Relaxed surfaces of Be2GeSiN4 (I-4)

Miller indices refer to the conventional cell with roughly a = 4.1 Å, c = 8.2 Å. A slab's termination, or an adsorbate's site, needn't be the most stable one. Unless it was free, the lattice is the bulk crystal's, which may come from another functional.

A (102) slab (16 Be, 8 Ge, 32 N and 8 Si atoms), relaxed in r2SCAN with the first 32 atoms held:
64
Lattice="4.1202 0 0 0 11.6779 0 0 0 24.2283" pbc="T T F"
Ge 0 0.024 9.935
N 1.083 1.529 9.946
Be 0 2.944 9.935
N 1.006 4.413 9.869
Be 0 5.863 9.935
Si 0 8.783 9.935
N 1.054 10.177 9.944
N 0.977 7.334 9.98
N 3.066 8.798 11.329
N 3.037 0.042 11.439
Si 2.06 1.49 11.395
N 3.114 2.885 11.404
Ge 2.06 4.41 11.395
N 3.143 5.914 11.406
Be 2.06 7.329 11.395
Be 2.06 10.249 11.395
N 1.006 1.505 12.789
Be 0 0.036 12.854
Be 0 2.956 12.854
N 0.977 4.427 12.899
Si 0 5.875 12.854
N 1.054 7.27 12.864
Ge 0 8.795 12.854
N 1.083 10.3 12.866
N 3.066 5.891 14.249
Ge 2.06 1.502 14.314
N 3.143 3.007 14.325
Be 2.06 4.422 14.314
Be 2.06 7.341 14.314
Si 2.06 10.261 14.314
N 3.114 11.655 14.323
N 3.037 8.812 14.359
N 0.996 1.401 6.935
N 1.032 4.472 7.04
N 0.876 7.331 6.999
N 0.997 10.206 7.021
Ge 0.158 2.938 7.186
Be 0.172 5.933 7.243
Be 0.211 8.782 7.211
Si 0.21 11.604 7.208
N 3.05 0.058 8.37
Ge 2.032 7.352 8.366
Be 2.083 10.207 8.379
Be 2.089 1.476 8.471
N 2.984 2.942 8.471
Si 2.048 4.441 8.45
N 3.093 5.797 8.461
N 3.135 8.851 8.486
N 0.991 10.259 15.734
Be 0.012 0.076 15.839
N 0.98 1.501 15.836
N 1.047 4.352 15.789
Ge 4.113 5.832 15.803
N 1.003 7.41 15.83
Be 0.024 8.838 15.772
Si 4.098 2.941 15.863
Be 2.279 1.572 17.047
Be 2.231 4.338 17.001
Si 2.238 7.363 16.999
N 3.037 2.987 17.147
Ge 2.25 10.375 17.108
N 2.928 5.876 17.239
N 3.121 0.174 17.296
N 3.064 8.769 17.31

A (110) slab (8 Be, 4 Ge, 16 N and 4 Si atoms), relaxed in r2SCAN with the first 16 atoms held:
32
Lattice="5.0602 0 0 -1.7054 4.7642 0 0 0 24.1714" pbc="T T F"
Be 0 0 9.884
N 1.686 0.528 9.904
Ge 1.677 2.382 9.884
N 3.425 2.999 9.863
Si 2.53 0 11.341
N 4.17 0.602 11.287
Be -0.853 2.382 11.341
N 0.811 3.017 11.395
Ge 0 0 12.797
N 1.748 0.617 12.777
Be 1.677 2.382 12.797
N 3.363 2.911 12.818
N 0.787 2.984 14.2
Be 2.53 0 14.254
N 4.194 0.635 14.308
Si -0.853 2.382 14.254
N 1.762 0.684 6.929
N 3.319 2.946 7.027
Ge -1.507 4.714 7.13
Be 1.83 2.267 7.175
N 0.787 2.99 8.345
Be 0.838 4.758 8.343
N 4.161 0.65 8.438
Si -0.853 2.39 8.396
Ge 1.687 2.378 15.741
N 3.424 3.005 15.701
N 1.648 0.541 15.77
Be -1.7 4.761 15.813
Be -0.698 2.256 16.96
Si 1.023 4.677 16.955
N 4.157 0.669 17.166
N 0.752 3.041 17.195

A (125) slab (18 Be, 9 Ge, 36 N and 9 Si atoms), relaxed in r2SCAN with the first 27 atoms held:
72
Lattice="7.7173 0 0 2.2181 7.3917 0 0 0 24.8324" pbc="T T F"
N 4.963 0.867 10.4
Be 3.336 0.186 10.495
N 6.633 3.157 10.644
Si 4.995 2.568 10.803
N 8.378 5.614 10.956
Ge 6.654 4.951 11.111
N 7.723 0.634 11.211
Be 8.313 7.333 11.418
N 1.664 3.006 11.632
Be 7.754 2.324 11.726
N 3.334 5.295 11.875
Si 1.696 4.706 12.034
N 2.861 0.36 12.188
Ge 3.355 7.089 12.342
N 4.424 2.773 12.442
Be 2.796 2.08 12.65
N 6.082 5.144 12.863
Be 4.455 4.462 12.957
N 5.533 0.042 13.106
Si 6.114 6.845 13.265
N 7.279 2.499 13.419
Ge 5.554 1.836 13.573
N 8.842 4.911 13.673
Be 7.213 4.218 13.881
N 2.782 7.283 14.094
Be 8.872 6.601 14.189
N 2.234 2.18 14.337
N 1.881 5.074 6.484
N 4.858 6.533 7.302
Ge 3.136 5.903 7.386
Si 8.232 4.703 7.469
N 4.337 1.612 7.58
N 6.362 4.032 7.796
Be 2.98 0.765 7.868
Be 4.882 3.061 7.969
N 7.641 6.204 8.246
Si 5.964 5.651 8.301
Ge 5.562 0.683 8.506
N 7.259 1.341 8.529
N 8.74 3.82 8.865
Be 7.234 2.994 8.968
N 2.723 6.129 9.208
N 2.198 1.043 9.394
Be 8.893 5.489 9.444
Si 0.557 0.452 9.541
N 4.014 3.526 9.68
Ge 2.272 2.85 9.777
N 5.495 5.88 9.998
Be 3.909 5.207 10.163
Si 0.609 1.597 14.467
N 3.984 4.644 14.666
Ge 2.275 3.974 14.769
Be 4.04 6.312 14.799
N 5.533 7.04 14.917
N 4.983 2.009 15.35
Be 3.351 1.32 15.479
N 6.65 4.313 15.563
Si 5.022 3.716 15.848
N 8.352 6.822 15.969
Be 6.162 1.095 16.077
N 7.711 1.765 16.162
Be 7.786 3.465 16.35
Ge 6.557 6.121 16.27
N 1.589 4.176 16.615
Si 9.403 5.862 16.881
N 2.82 1.619 17.12
Ge 1.308 0.815 17.189
Be 2.943 3.198 17.322
N 4.336 3.925 17.347
N 3.109 6.481 17.511
Be 4.635 5.424 17.832
N 6.006 6.19 17.905

A (215) slab (36 Be, 18 Ge, 72 N and 18 Si atoms), relaxed in r2SCAN with the first 54 atoms held:
144
Lattice="7.7173 0 0 -3.2812 14.7834 0 0 0 24.9811" pbc="T T F"
N 5.561 3.56 10.499
N 0.062 10.952 10.499
Be 1.641 1.221 10.644
Be 3.859 8.612 10.644
N 2.691 2.648 10.829
N 4.909 10.04 10.829
Be 6.599 0.316 10.952
N -0.028 1.704 11.037
Be 1.1 7.708 10.952
N 2.19 9.096 11.037
Si 6.058 6.804 11.259
Si 0.559 14.196 11.259
N 4.956 0.745 11.441
N -0.543 8.137 11.441
Ge 3.3 5.9 11.567
Ge -2.2 13.291 11.567
N 4.461 7.335 11.73
N -1.038 14.727 11.73
Be 0.541 4.996 11.875
Be 2.759 12.387 11.875
N 1.591 6.423 12.06
N 3.809 13.815 12.06
Be 5.499 4.091 12.183
Be 0 11.483 12.183
N -1.128 5.479 12.269
N 1.09 12.871 12.269
Si 2.74 3.187 12.491
Si 4.959 10.579 12.491
N 3.857 4.52 12.672
N -1.643 11.911 12.672
Ge -0.018 2.283 12.798
Ge 2.2 9.675 12.798
N 1.143 3.718 12.961
N 3.361 11.11 12.961
Be 4.94 1.379 13.106
Be -0.559 8.77 13.106
N 5.99 2.806 13.291
N 0.491 10.198 13.291
Be 2.181 0.475 13.414
Be 4.399 7.866 13.414
N 3.271 1.862 13.5
N 5.489 9.254 13.5
Si 1.641 6.962 13.722
Si 3.859 14.354 13.722
N 0.539 0.903 13.904
N 2.757 8.295 13.904
Ge -1.118 6.058 14.03
Ge 1.1 13.45 14.03
N 5.543 0.102 14.193
N 0.043 7.493 14.193
Be 3.84 5.154 14.337
Be -1.659 12.545 14.337
N 4.89 6.581 14.522
N -0.609 13.973 14.522
Be 3.769 12.073 7.03
N -2.925 13.308 7.127
N 2.24 7.625 7.183
N 4.418 10.48 7.238
N -0.131 5.08 7.341
N 2.185 12.381 7.324
Be 6.527 3.943 7.518
Be 1.014 11.289 7.528
N 4.964 4.203 7.713
Ge 3.212 9.132 7.69
Si -1.685 10.333 7.68
Si 3.899 3.004 7.829
N -0.587 11.554 7.758
N 2.262 3.308 7.943
Ge 1.091 2.015 8.059
Be 0.919 8.335 8.147
N 7.069 2.439 8.348
N 1.608 9.901 8.364
Be 6.053 1.106 8.485
N 4.385 1.47 8.527
N -1.178 8.889 8.485
Be 3.284 0.185 8.747
Si 2.692 6.839 8.714
Si -2.77 13.911 8.667
Be 5.484 7.644 8.802
N 1.661 0.502 8.875
Ge -0.023 5.749 8.982
Ge 2.208 13.107 8.954
N 3.941 8.039 9.061
N 3.373 14.561 9.223
Be 4.886 4.967 9.272
N 1.098 7.16 9.369
Be -0.586 12.208 9.356
N 5.986 6.282 9.587
N 0.505 13.657 9.583
Be 2.161 4.032 9.734
N 3.24 5.375 9.684
N -2.241 12.675 9.812
Si 1.675 10.417 10.022
Be 4.365 11.411 10.024
Si -0.556 3.065 10.077
N 0.555 4.366 10.192
N 2.767 11.777 10.211
Ge -1.069 9.507 10.315
Ge 4.41 2.147 10.409
Be 1.069 4.284 14.6
Be 3.345 11.67 14.639
N 2.17 5.639 14.734
N 4.373 13.039 14.754
Si 6.101 3.353 14.975
N -0.507 4.645 15.002
Si 0.576 10.702 15.003
N 1.682 12.04 15.116
Ge 3.328 2.403 15.335
Ge -2.163 9.826 15.282
N 4.481 3.855 15.438
Be 2.818 8.956 15.4
N -1.009 11.277 15.461
Be 0.481 1.505 15.651
N 3.816 10.332 15.699
N 1.591 2.889 15.774
Be 5.535 0.653 15.857
Be -0.022 8.078 15.909
N 1.148 9.374 15.921
N 6.574 2.048 16.024
Si -0.698 14.517 16.192
Si 5.019 7.174 16.267
N -1.61 8.474 16.318
N 3.83 0.968 16.381
Ge 2.202 6.253 16.522
N 1.028 0.236 16.629
N 3.324 7.712 16.583
Be 1.503 12.831 16.557
Ge 4.296 13.618 16.625
Be 4.382 4.72 16.916
Be -1.177 12.101 16.976
N 2.553 14.056 16.954
Si 1.504 3.818 17.192
N 5.535 5.84 17.2
N 0.689 7.077 17.21
N 0.024 13.282 17.184
Si 3.844 10.832 17.364
N 2.823 4.797 17.481
Be -0.577 5.72 17.525
Ge 1.886 8.766 17.524
N 4.939 12.108 17.549
Be 1.123 14.548 17.482
Ge 6.452 2.773 17.845
N 0.041 4.132 17.882
N 2.743 10.133 18.379

A (112) slab (20 Be, 10 Ge, 40 N and 10 Si atoms), relaxed in r2SCAN with the first 32 atoms held:
80
Lattice="7.7173 0 0 1.0815 7.6412 0 0 0 25.8104" pbc="T T F"
Be 4.977 0.934 11.097
Be 2.218 1.889 11.097
Si 7.177 2.844 11.097
Ge 4.418 3.799 11.097
Be 1.659 4.755 11.097
Be 6.617 5.71 11.097
Si 3.859 6.665 11.097
Ge 1.1 7.62 11.097
N 1.097 3.148 11.626
N 5.497 6.969 11.626
N 1.743 0.297 11.699
N 6.605 1.312 11.714
N 3.845 2.155 11.732
N 6.142 4.118 11.699
N 3.287 5.133 11.714
N 8.245 5.975 11.732
Be 1.677 0.29 13.479
Be 6.636 1.245 13.479
Si 3.877 2.2 13.479
Ge 1.118 3.156 13.479
Be 6.077 4.111 13.479
Be 3.318 5.066 13.479
Si 8.276 6.021 13.479
Ge 5.518 6.976 13.479
N 5.515 2.505 14.008
N 2.197 6.325 14.008
N 3.306 0.668 14.096
N 0.546 1.511 14.115
N 2.842 3.474 14.081
N 7.705 4.489 14.096
N 4.945 5.331 14.115
N 7.242 7.295 14.081
N 3.092 3.082 5.9
N 2.912 3.717 6.819
N 5.617 6.993 7.525
Ge 7.662 4.41 8.338
Ge 3.444 0.496 8.543
Si 2.784 3.518 8.742
Be 5.095 5.678 8.704
Si 6.93 7.247 8.719
Be 0.512 1.532 8.927
N 2.18 1.901 8.97
Be 2.151 6.297 9.01
Be 5.559 2.506 9.071
N 4.44 3.771 9.147
N 8.732 7.574 9.075
N 7.169 2.751 9.344
N 1.725 4.73 9.263
N 5.033 1.014 9.414
N 6.641 5.692 9.422
N 3.744 6.632 9.362
Be 3.346 0.608 15.946
Si 0.593 1.553 15.887
Ge 5.51 2.472 15.883
Be 2.784 3.483 15.876
Be 7.725 4.455 15.91
Si 5.024 5.376 15.875
Ge 2.23 6.335 15.872
Be 7.13 7.262 15.916
N 2.202 1.861 16.444
N 6.631 5.664 16.399
N 3.951 6.647 16.449
N 0.017 0.024 16.48
N 4.945 0.845 16.484
N 7.263 2.839 16.453
N 4.424 3.845 16.466
N 1.649 4.682 16.486
Be 7.071 2.586 18.09
Be 4.235 3.792 18.245
Si 1.815 4.986 18.244
Be 4.15 6.361 18.182
Be 8.419 7.577 18.179
Si 4.963 0.898 18.333
Ge 2.207 2.38 18.308
Ge 6.616 5.516 18.441
N 6.59 1.261 18.697
N 3.934 2.227 18.754
N 3.373 5.063 18.76
N 8.371 6.047 18.786
N 5.498 6.979 18.773

A (101) slab (6 Be, 3 Ge, 12 N and 3 Si atoms), relaxed in r2SCAN with the first 10 atoms held:
24
Lattice="4.1202 0 0 -2.0601 4.6219 0 0 0 24.5072" pbc="T T F"
Be 2.06 1.852 10.181
N 3.143 0.513 10.638
Ge 0 3.704 11.103
N 1.054 2.26 11.593
Si 0 0.934 12.025
N -1.083 4.195 12.525
Be 2.06 2.785 12.947
N 3.066 1.388 13.343
Be 2.06 0.015 13.869
N 1.083 3.298 14.327
N -0.885 2.3 6.922
Ge 2.268 1.005 7.567
N 1.008 4.102 7.997
Si -0.002 2.771 8.276
N 0.981 1.399 8.853
Be -2.02 4.589 9.206
N -1.062 3.196 9.696
Ge 0.008 1.872 14.737
N 1.028 0.436 15.349
Si 1.995 3.738 15.761
N 2.989 2.337 16.251
Be 2.236 0.822 16.442
N 0.974 4.162 17.055
Be -0.084 3.08 17.191

A (215) slab (18 Be, 9 Ge, 36 N and 9 Si atoms), relaxed in r2SCAN with the first 26 atoms held:
72
Lattice="7.7173 0 0 -2.2181 7.3917 0 0 0 24.8363" pbc="T T F"
N 2.709 4.303 10.499
Be 6.077 1.221 10.644
N 4.408 1.816 10.829
Be 5.518 6.23 10.952
N 3.875 6.875 11.037
Si -0.541 3.847 11.259
N 5.579 4.533 11.441
Ge 1.118 1.465 11.567
N -0.59 2.165 11.73
Be 0.559 6.474 11.875
N -1.11 7.069 12.06
Be 2.218 4.091 12.183
N 0.575 4.736 12.269
Si 3.877 1.709 12.491
N 2.28 2.395 12.672
Ge 3.318 6.718 12.798
N 3.827 0.026 12.961
Be 4.977 4.335 13.106
N 3.308 4.931 13.291
Be 6.636 1.953 13.414
N 4.993 2.598 13.5
Si -1.641 6.962 13.722
N 6.698 0.256 13.904
Ge 0.018 4.58 14.03
N 6.027 5.28 14.193
Be 1.677 2.197 14.337
Be 2.628 0.113 7.058
N 1.176 0.817 7.13
N 0.724 5.938 7.325
N 4.004 1.2 7.466
Be 2.093 5.146 7.519
Ge 5.681 0.446 7.719
Si 3.74 2.839 7.74
N 2.295 3.566 7.761
N 3.352 6.066 8.35
N 5.044 3.727 8.525
Be 4.897 5.45 8.489
Si 0.607 0.734 8.688
Be 6.586 3.047 8.769
Ge 0.001 5.722 8.944
N 6.696 1.422 8.951
N -1.715 6.414 9.24
Be 1.645 3.311 9.338
N -0.013 3.942 9.577
N 1.708 1.596 9.796
Be 3.238 0.9 9.97
Si 2.747 6.004 10.042
N 1.148 6.657 10.189
Ge 4.395 3.609 10.392
N 0.022 2.791 14.506
Be 1.073 7.206 14.623
N 1.681 0.466 14.73
Si 2.786 4.851 14.994
N 1.203 5.547 15.065
Ge 4.474 2.486 15.305
N 2.751 3.16 15.409
Be 6.118 0.089 15.561
N 4.462 0.676 15.718
Be 5.571 5.04 15.942
N 3.937 5.72 15.96
Si -0.553 2.694 16.25
N 5.62 3.405 16.321
Ge 1.046 0.278 16.583
N 7.099 0.991 16.614
Be 2.028 2.765 16.882
N -1.002 5.89 16.866
N 0.663 3.58 17.09
Be 0.523 5.221 17.108
Si 3.673 0.354 17.191
N 2.335 1.282 17.5
Ge 3.645 5.965 17.806
N 1.81 6.286 17.881

A (123) slab (14 Be, 7 Ge, 28 N and 7 Si atoms), relaxed in r2SCAN with the first 22 atoms held:
56
Lattice="5.0602 0 0 -1.6774 9.059 0 0 0 24.4488" pbc="T T F"
Be 0.853 2.032 10.221
N 0.815 8.07 10.421
Ge 3.383 0.626 10.604
N 3.391 6.755 10.855
Si -0.825 8.28 10.987
N 0.839 5.354 11.126
Be 1.705 6.874 11.37
N 3.453 3.882 11.546
Be -0.825 5.469 11.753
N 0.815 2.448 11.953
Ge 1.705 4.064 12.136
N 3.391 1.134 12.387
Si 4.236 2.658 12.519
N -0.838 8.791 12.658
Be 1.705 1.253 12.902
N 1.776 7.319 13.079
Be 2.558 8.906 13.285
N -0.862 5.885 13.485
Ge 0.028 7.501 13.668
N 1.714 4.571 13.919
Si 2.558 6.095 14.051
N 4.222 3.17 14.191
N 1.775 2.673 6.975
N 4.139 1.199 7.242
Be 2.291 3.981 7.571
Ge 0.128 2.516 7.676
Be 3.396 8.894 7.721
Si 2.539 1.313 7.85
N -0.033 8.95 7.77
N 2.461 7.634 8.11
Be 0.823 7.637 8.422
N 0.049 6.09 8.463
N 2.468 4.708 8.912
Ge 3.39 6.37 8.983
N -0.033 3.361 9.29
Si 0.79 4.933 9.434
N 2.526 1.924 9.563
Be 3.364 3.429 9.845
N 0.088 0.512 10.127
Be -0.01 4.692 14.386
N 1.777 1.7 14.621
Be 2.583 3.296 14.791
N 4.201 0.256 15.024
Ge 0.038 1.861 15.226
N -0.001 8.018 15.496
Si 2.561 0.497 15.68
N 2.528 6.647 15.713
Be 3.368 8.065 15.668
Be 0.896 6.709 16.064
N 0.1 5.286 16.263
N 2.543 3.803 16.625
Si 0.886 3.895 16.787
N -0.045 2.538 16.952
N 2.691 1.043 17.242
Be 3.374 2.455 17.219
Ge 3.377 5.549 17.168

A (103) slab (10 Be, 5 Ge, 20 N and 5 Si atoms), relaxed in r2SCAN with the first 16 atoms held:
40
Lattice="4.1202 0 0 -2.0601 7.4373 0 0 0 25.07" pbc="T T F"
Be 0 4.603 10.388
N 0.977 6.037 10.721
Si 2.06 0.029 10.961
N 3.114 1.394 11.244
Ge 2.06 2.891 11.534
N -0.977 4.364 11.84
Be 2.06 5.754 12.107
N -1.054 7.207 12.331
Be 0 1.179 12.68
N 0.977 2.613 13.013
Si 0 4.042 13.253
N 1.054 5.408 13.536
Ge 0 6.905 13.826
N 3.143 0.941 14.132
Be 2.06 2.33 14.399
N 3.066 3.783 14.623
Ge 0.018 2.27 6.779
N 0.985 3.757 7.31
Be 0.174 5.125 7.771
N 0.839 6.611 7.843
Be 2.253 0.552 8.344
N 3.018 2.02 8.368
Si 2.033 3.435 8.622
N -1.038 4.809 8.933
Ge 2.046 6.325 9.173
N 1.063 0.377 9.55
Be 0.013 1.77 9.806
N 1.005 3.192 10.046
Be 2.06 5.208 14.915
N -1.103 6.617 15.275
Si -0.004 0.586 15.581
N 1.044 1.973 15.869
Ge -0.017 3.466 16.155
N 0.969 4.993 16.436
Be -0.042 6.454 16.764
N 3.006 0.372 16.856
Be 2.231 1.8 17.093
N 2.898 3.256 17.565
Si 2.206 4.798 17.573
N -1.157 6.196 18.029

A (213) slab (28 Be, 14 Ge, 56 N and 14 Si atoms), relaxed in r2SCAN with the first 42 atoms held:
112
Lattice="5.0602 0 0 -1.7054 18.118 0 0 0 24.6252" pbc="T T F"
Si 4.236 2.964 10.397
Si 0.853 12.023 10.397
N -0.043 1.416 10.615
N 1.635 10.475 10.615
Be 1.705 4.369 10.78
Be 3.383 13.428 10.78
N 2.595 2.857 10.992
N -0.787 11.917 10.992
Be 4.236 5.774 11.163
Be 0.853 14.833 11.163
N 0.02 4.21 11.285
N 1.697 13.269 11.285
Ge 1.705 7.18 11.546
Ge 3.383 16.239 11.546
N 2.572 5.555 11.762
N -0.811 14.614 11.762
Si 4.236 8.585 11.93
Si 0.853 17.644 11.93
N -0.043 7.037 12.147
N 1.635 16.096 12.147
Be 0.028 0.932 12.313
Be 1.705 9.991 12.313
N 2.595 8.479 12.524
N -0.787 17.538 12.524
Be 2.558 2.337 12.696
Be -0.825 11.396 12.696
N 3.402 0.773 12.817
N 0.02 9.832 12.817
Ge 0.028 3.743 13.079
Ge 1.705 12.802 13.079
N 0.894 2.118 13.294
N 2.572 11.177 13.294
Si 2.558 5.148 13.462
Si -0.825 14.207 13.462
N 3.34 3.6 13.679
N -0.043 12.659 13.679
Be 0.028 6.554 13.845
Be 1.705 15.613 13.845
N 0.918 5.042 14.056
N 2.595 14.101 14.056
Be 2.558 7.959 14.228
Be -0.825 17.018 14.228
Ge 1.2 16.744 6.347
N 1.552 15.056 7.203
N 2.299 6.754 7.444
N -0.145 17.304 7.511
Si 0.781 0.628 7.636
N 3.057 7.955 7.557
Si 2.41 9.51 7.601
N 4.222 0.706 7.881
N 0.82 9.675 7.928
Be 3.41 2.068 7.986
Be 0.036 11.026 7.983
N 3.389 10.947 8.122
N 1.701 2.044 8.165
Ge 3.35 5.194 8.349
Be 2.57 12.47 8.291
Be 0.851 3.498 8.407
Ge 0.167 14.146 8.374
N 4.237 3.43 8.603
N 0.892 12.402 8.63
Si 1.078 6.457 8.824
Si 2.403 15.346 8.791
N 3.395 13.855 8.86
N 1.656 4.802 9.037
Be -0.046 16.8 9.224
N 4.438 6.346 9.304
Be 3.502 7.803 9.252
Be 4.154 0.043 9.533
Be 0.838 9.175 9.608
N 0.851 15.326 9.605
N 3.312 16.629 9.641
N 1.769 7.681 9.807
Ge 1.706 1.534 10.084
Ge 3.381 10.585 10.067
N -0.788 8.989 10.215
N 0.834 18.03 10.197
N 3.407 6.407 14.294
N 0.02 15.464 14.316
Ge 3.441 0.263 14.622
Ge 0.061 9.31 14.633
N 0.93 7.696 14.819
N 2.602 16.794 14.799
Si 2.63 10.828 15.029
Si 0.955 1.786 15.052
N 1.695 0.217 15.217
N 3.367 9.24 15.21
Be 3.397 3.149 15.359
Be -0.003 12.159 15.543
N 4.326 1.642 15.579
N 0.955 10.65 15.604
Be 0.776 4.497 15.814
N 1.739 3.028 15.918
N 3.432 12.036 15.865
Be 2.594 13.482 16.036
Ge 3.436 5.964 16.131
N 0.929 13.372 16.158
Ge 0.031 14.95 16.219
N 4.138 4.292 16.346
Si 2.553 16.378 16.614
N 1.669 5.695 16.701
Si 0.88 7.286 16.656
N 3.328 14.849 16.671
Be 3.237 8.479 16.765
Be -0.166 17.535 16.767
Be 4.594 0.848 16.93
Be 1.252 9.87 16.948
N 4.286 7.275 17.037
N 0.896 16.35 17.01
N 1.75 8.535 17.402
N -1.657 17.649 17.381
Ge 2.522 3.86 17.578

A (100) slab (8 Be, 4 Ge, 16 N and 4 Si atoms), relaxed in RPBE:
32
Lattice="4.171 0 0 0 8.375 0 0 0 22.1829" pbc="T T F"
N 1.603 0.434 7.221
N 2.492 7.882 7.225
Ge 0.05 4.289 7.625
Si 1.825 6.195 8.027
Be 4.152 8.356 7.999
Be 2.092 1.92 8.121
N 1.132 3.079 8.927
N 3.263 1.115 9.009
N 3.073 5.35 8.958
N 0.861 7.275 9.07
Be 2.121 4.212 9.941
Si 0.082 2.154 10.025
Ge 2.065 0 10.085
Be 4.086 6.281 10.079
N 3.147 3.141 10.974
N 1.069 5.31 11.046
N 1.016 1.123 11.136
N 3.109 7.328 11.209
Be 2.171 2.093 12.104
Ge 0.021 4.188 12.097
Be 4.135 0.024 12.242
Si 2.003 6.342 12.158
N 1.224 3.087 13.113
N 3.184 1.163 13.224
N 2.993 5.303 13.174
N 0.954 7.266 13.255
Be 4.165 6.108 14.062
Si 0.26 2.007 14.156
Be 2.104 4.168 14.184
Ge 2.035 0.101 14.558
N 3.765 3.694 14.958
N 0.483 4.622 14.962

A (100) slab with H added as an adsorbate (16 Be, 8 Ge, 1 H, 32 N and 8 Si atoms, net moment 0.5 μB), relaxed in RPBE with the first 36 atoms held:
65
Lattice="8.342 0 0 0 8.375 0 0 0 22.1829" pbc="T T F"
N 1.603 0.434 5.971
N 5.774 0.434 5.971
N 2.492 7.882 5.975
N 6.663 7.882 5.975
Ge 0.05 4.289 6.375
Ge 4.221 4.289 6.375
Be 4.152 8.356 6.749
Be 8.323 8.356 6.749
Si 1.825 6.195 6.777
Si 5.996 6.195 6.777
Be 2.092 1.92 6.871
Be 6.263 1.92 6.871
N 1.132 3.079 7.677
N 5.303 3.079 7.677
N 3.073 5.35 7.708
N 7.244 5.35 7.708
N 3.263 1.115 7.759
N 7.434 1.115 7.759
N 0.861 7.275 7.82
N 5.032 7.275 7.82
Be 2.121 4.212 8.691
Be 6.292 4.212 8.691
Ge 2.065 0 8.835
Ge 6.236 0 8.835
Si 0.082 2.154 8.775
Si 4.253 2.154 8.775
Be 4.086 6.281 8.829
Be 8.257 6.281 8.829
N 3.147 3.141 9.724
N 7.318 3.141 9.724
N 1.069 5.31 9.796
N 5.24 5.31 9.796
N 1.016 1.123 9.886
N 5.187 1.123 9.886
N 3.109 7.328 9.959
N 7.28 7.328 9.959
Be 6.351 2.096 10.799
Ge 4.191 4.196 10.833
Be 8.318 0.029 10.925
Be 2.146 2.087 10.879
Ge 0.018 4.189 10.881
Si 2.013 6.334 10.887
Si 6.18 6.338 10.912
Be 4.113 0.024 10.958
N 5.415 3.075 11.792
N 7.351 1.106 11.903
N 2.987 5.305 11.897
N 0.977 7.306 11.941
N 3.172 1.16 11.953
N 1.11 3.152 12.043
N 7.196 5.299 12.012
N 5.131 7.276 11.996
Be 2.413 3.993 12.746
Be 8.267 6.347 12.683
Si 4.33 2.163 12.84
Be 5.987 4.304 12.768
Be 4.225 5.983 12.827
Si 0.216 1.884 12.97
Ge 5.992 0.308 13.065
Ge 2.073 0.089 13.295
N 3.701 3.582 13.704
N 4.725 4.681 13.707
H 6.797 7.92 14.187
N 0.18 5.952 14.499
N 0.256 5.57 15.537

A (100) slab with H added as an adsorbate (16 Be, 8 Ge, 1 H, 32 N and 8 Si atoms, net moment 0.5 μB), relaxed in RPBE with the first 36 atoms held:
65
Lattice="8.342 0 0 0 8.375 0 0 0 22.1829" pbc="T T F"
N 1.603 0.434 5.971
N 5.774 0.434 5.971
N 2.492 7.882 5.975
N 6.663 7.882 5.975
Ge 0.05 4.289 6.375
Ge 4.221 4.289 6.375
Be 4.152 8.356 6.749
Be 8.323 8.356 6.749
Si 1.825 6.195 6.777
Si 5.996 6.195 6.777
Be 2.092 1.92 6.871
Be 6.263 1.92 6.871
N 1.132 3.079 7.677
N 5.303 3.079 7.677
N 3.073 5.35 7.708
N 7.244 5.35 7.708
N 3.263 1.115 7.759
N 7.434 1.115 7.759
N 0.861 7.275 7.82
N 5.032 7.275 7.82
Be 2.121 4.212 8.691
Be 6.292 4.212 8.691
Ge 2.065 0 8.835
Ge 6.236 0 8.835
Si 0.082 2.154 8.775
Si 4.253 2.154 8.775
Be 4.086 6.281 8.829
Be 8.257 6.281 8.829
N 3.147 3.141 9.724
N 7.318 3.141 9.724
N 1.069 5.31 9.796
N 5.24 5.31 9.796
N 1.016 1.123 9.886
N 5.187 1.123 9.886
N 3.109 7.328 9.959
N 7.28 7.328 9.959
Be 2.179 2.096 10.81
Ge 0.021 4.189 10.803
Be 4.154 0.04 10.922
Be 6.325 2.081 10.88
Ge 4.182 4.201 10.892
Si 1.999 6.347 10.904
Si 6.178 6.335 10.895
Be 8.302 0.025 10.97
N 1.231 3.104 11.81
N 3.182 1.137 11.877
N 7.177 5.282 11.898
N 5.144 7.308 11.941
N 7.364 1.168 11.952
N 5.289 3.156 12.045
N 3.01 5.311 12.02
N 0.93 7.258 11.972
Be 1.845 4.301 12.739
Be 6.591 3.972 12.762
Be 0.013 6.049 12.78
Be 3.955 6.513 12.764
Si 4.418 1.837 12.917
Si 0.221 2.092 12.881
Ge 2.009 0.133 13.216
Ge 6.264 0.069 13.271
N 7.841 3.508 13.75
N 0.541 4.662 13.777
N 4.21 6.137 14.497
H 0.705 4.854 14.767
N 4.278 5.873 15.579

A (001) slab with BeGe beyond the crystal's formula (7 Be, 4 Ge, 12 N and 3 Si atoms, net moment 2 μB), relaxed in r2SCAN:
26
Lattice="4.1202 0 0 0 4.1202 0 0 0 26.3121" pbc="T T F"
Ge 2.06 2.06 6.68
Be 0 0 7.347
N 3.093 1 8.023
N 1.027 3.12 8.023
Si 2.06 0 9.014
Be 0 2.06 9.018
N 1.083 1.054 10.013
N 3.038 3.067 10.013
Ge 0 0 11.088
Be 2.06 2.06 11.086
N 3.066 1.083 12.161
N 1.054 3.037 12.161
Be 2.06 0 13.156
Si 0 2.06 13.156
N 0.977 1.006 14.151
N 3.143 3.114 14.151
Be 0 0 15.226
Ge 2.06 2.06 15.224
N 3.114 0.978 16.299
N 1.006 3.143 16.299
Si 2.06 0 17.298
Be 0 2.06 17.294
N 1.06 1.033 18.289
N 3.06 3.087 18.289
Be 2.06 2.06 18.965
Ge 0 0 19.632

A (001) slab with BeGe2N4Si beyond the crystal's formula (5 Be, 4 Ge, 12 N and 3 Si atoms, net moment 2 μB), relaxed in r2SCAN:
24
Lattice="4.1202 0 0 0 4.1202 0 0 0 26.3121" pbc="T T F"
Ge 0 0 6.705
N 3.184 0.946 8.046
N 0.936 3.174 8.046
Be 2.06 0 9
Si 0 2.06 9
N 0.995 1.023 10.007
N 3.126 3.098 10.007
Be 0 0 11.073
Ge 2.06 2.06 11.096
N 3.118 0.972 12.161
N 1.002 3.148 12.161
Si 2.06 0 13.156
Be 0 2.06 13.156
N 1.088 1.058 14.151
N 3.033 3.062 14.151
Ge 0 0 15.216
Be 2.06 2.06 15.239
N 3.083 1.065 16.305
N 1.037 3.055 16.305
Be 2.06 0 17.313
Si 0 2.06 17.312
N 1.114 1.124 18.267
N 3.006 2.996 18.267
Ge 2.06 2.06 19.607
